Relaxed surfaces of MnCo5Au6O12 (C2/m)

Miller indices refer to the conventional cell with roughly a = 5.0 Å, b = 8.6 Å, c = 12.2 Å, beta = 89.5°. A slab's termination, or an adsorbate's site, needn't be the most stable one. Unless it was free, the lattice is the bulk crystal's, which may come from another functional.

A (001) slab (6 Au, 5 Co, 1 Mn and 12 O atoms, net moment 1.8 μB), relaxed in r2SCAN with the first 9 atoms held:
24
Lattice="5.0256 0 0 -2.5128 4.3523 0 0 0 24.4062" pbc="T T F"
Co 0 0 10.173
Co 2.513 1.451 10.173
Co 0 2.902 10.173
O 3.352 0 11.114
O 0.837 1.45 11.114
O -1.676 2.903 11.114
Au 3.334 0 13.206
Au 0.846 1.465 13.206
Au -1.667 2.887 13.206
Au 1.675 0 6.782
Au -0.838 1.451 6.782
Au 1.675 2.902 6.782
O 1.675 0 9.283
O -0.838 1.451 9.283
O 1.675 2.901 9.283
O 3.34 0 15.273
O 0.843 1.46 15.273
O -1.67 2.893 15.273
Co 2.513 1.451 16.241
Co 0 2.902 16.241
Mn 0 0 16.337
O 1.677 0 17.141
O -0.838 1.452 17.141
O 1.675 2.9 17.141
